Relaxed point defects in Au2CaTm (Fm-3m)

Each is one defect in a periodic cell, named by the atoms that it adds and removes. Nearby atoms may have rearranged, and its site needn't be the most stable one. Unless it was free, the lattice is the bulk crystal's, which may come from another functional.

One Ca vacancy (Au24Ca11Tm12), relaxed in r2SCAN:
47
Lattice="0 7.0902 -7.0902 0 -7.0902 -7.0902 -10.6352 0 10.6352" pbc="T T T"
Ca -3.537 0 -10.612
Au -1.731 -1.769 -8.852
Au -1.731 1.769 -8.852
Tm 0 -3.694 -7.09
Ca -3.551 -3.524 -7.09
Tm -3.538 0 -7.081
Ca 0 0 -7.09
Ca -3.551 3.524 -7.09
Tm 0 3.694 -7.09
Au -1.818 -5.281 -5.282
Au -5.352 -1.754 -5.3
Au -1.734 -1.764 -5.322
Au -5.352 1.754 -5.3
Au -1.734 1.764 -5.322
Au -1.818 5.281 -5.282
Ca -3.572 0 -3.564
Tm -3.538 -3.541 -3.547
Ca 0 -3.545 -3.545
Tm -7.235 0 -3.541
Tm -3.538 3.541 -3.547
Ca 0 3.545 -3.545
Tm -0.005 0 -3.397
Au -5.318 -5.319 -1.773
Au -1.822 -1.809 -1.813
Au -5.318 -1.741 -1.773
Au -5.318 1.741 -1.773
Au -1.822 1.809 -1.813
Au -5.318 5.319 -1.773
Au -8.813 -1.809 -1.732
Au -8.813 1.809 -1.732
Tm -10.63 0 -0.148
Tm -7.098 -3.541 0.002
Ca -7.063 0 0.019
Tm -3.4 0 -0.004
Tm -7.098 3.541 0.002
Au -8.817 -5.281 1.737
Au -8.817 5.281 1.737
Au -8.902 -1.764 1.776
Au -5.283 -1.754 1.755
Au -8.902 1.764 1.776
Au -5.283 1.754 1.755
Ca -7.084 -3.524 3.545
Tm -7.097 0 3.536
Ca -7.084 3.524 3.545
Au -8.904 -1.769 5.307
Au -8.904 1.769 5.307
Ca -7.098 0 7.067

One Tm vacancy (Au24Ca12Tm11), relaxed in r2SCAN:
47
Lattice="0 7.0902 -7.0902 0 -7.0902 -7.0902 -10.6352 0 10.6352" pbc="T T T"
Ca -3.363 0.018 -10.601
Au -1.615 1.922 -8.957
Au -1.93 -1.922 -8.768
Tm -0.052 -3.545 -7.131
Ca -0.182 -0.018 -7.124
Tm -3.579 0.051 -7.069
Au -1.773 -5.18 -5.318
Au -1.773 -1.91 -5.318
Au -5.399 1.765 -5.311
Au -1.773 1.824 -5.318
Au -1.773 5.266 -5.318
Au -5.111 -1.564 -5.101
Tm -3.58 3.545 -3.612
Tm -3.493 -3.545 -3.504
Tm -7.09 0 -3.545
Ca -3.363 -0.018 -3.511
Ca -7.109 3.545 -3.269
Au -9.069 1.564 -1.989
Au -5.123 1.578 -1.972
Au -5.123 5.512 -1.972
Au -1.615 -1.922 -1.867
Au -5.407 -5.334 -1.773
Au -8.781 -1.765 -1.779
Au -5.407 -1.756 -1.773
Au -1.93 1.922 -1.678
Ca -10.609 -3.545 0.038
Tm -7.09 -3.545 0
Ca -3.571 -3.545 -0.038
Tm -10.602 -0.051 -0.021
Tm -3.579 -0.051 0.021
Ca -0.182 0.018 -0.034
Ca -7.09 0.295 0
Ca -10.235 3.545 -0.032
Ca -3.945 3.545 0.032
Ca -7.09 6.795 0
Au -8.773 -5.334 1.773
Au -8.773 -1.756 1.773
Au -5.399 -1.765 1.779
Au -9.057 1.578 1.972
Au -5.111 1.564 1.989
Au -9.057 5.512 1.972
Ca -7.071 3.545 3.269
Tm -7.09 0 3.545
Tm -10.6 3.545 3.612
Au -9.069 -1.564 5.101
Au -8.781 1.765 5.311
Tm -10.602 0.051 7.069

One Au vacancy (Au23Ca12Tm12), relaxed in r2SCAN:
47
Lattice="0 7.0902 -7.0902 0 -7.0902 -7.0902 -10.6352 0 10.6352" pbc="T T T"
Tm -0.039 -0.041 -10.589
Au -1.77 -1.77 -8.866
Au -1.78 1.776 -8.861
Tm -0.04 -3.506 -7.137
Tm -3.545 0.006 -7.09
Tm 0.001 3.555 -7.109
Au -1.72 -5.32 -5.315
Au -5.321 -1.77 -5.315
Au -1.772 -1.77 -5.312
Au -5.31 1.776 -5.32
Au -1.779 1.774 -5.321
Au -1.773 5.314 -5.322
Tm -7.051 -0.041 -3.591
Tm -3.561 3.545 -3.552
Ca -0.003 3.53 -3.554
Tm -3.529 -3.545 -3.538
Ca -10.605 0.038 -3.51
Ca -3.538 -0.003 -3.541
Tm 0 -0.012 -3.526
Ca -7.126 3.507 -3.507
Au -5.311 -5.316 -1.769
Au -5.318 -1.776 -1.768
Au -1.727 -1.776 -1.771
Au -8.863 -1.721 -1.773
Au -5.37 1.77 -1.775
Au -1.807 1.768 -1.776
Au -5.319 5.321 -1.778
Tm -7.091 -3.535 0.019
Ca -3.545 -3.538 0
Ca -7.12 0.038 -0.036
Tm -3.545 -0.009 0
Ca -10.6 3.507 -0.038
Ca -3.545 3.543 0
Tm -7.05 3.584 0.046
Au -8.859 1.772 1.716
Au -8.866 -5.318 1.829
Au -8.858 -1.774 1.771
Au -5.363 -1.776 1.771
Au -5.283 1.768 1.776
Au -8.867 5.316 1.774
Tm -7.09 -0.012 3.526
Ca -3.552 -0.003 3.541
Ca -10.632 0.011 3.555
Ca -7.088 3.53 3.554
Au -8.863 -1.823 5.318
Au -8.863 1.774 5.318
Ca -7.094 0.011 7.08
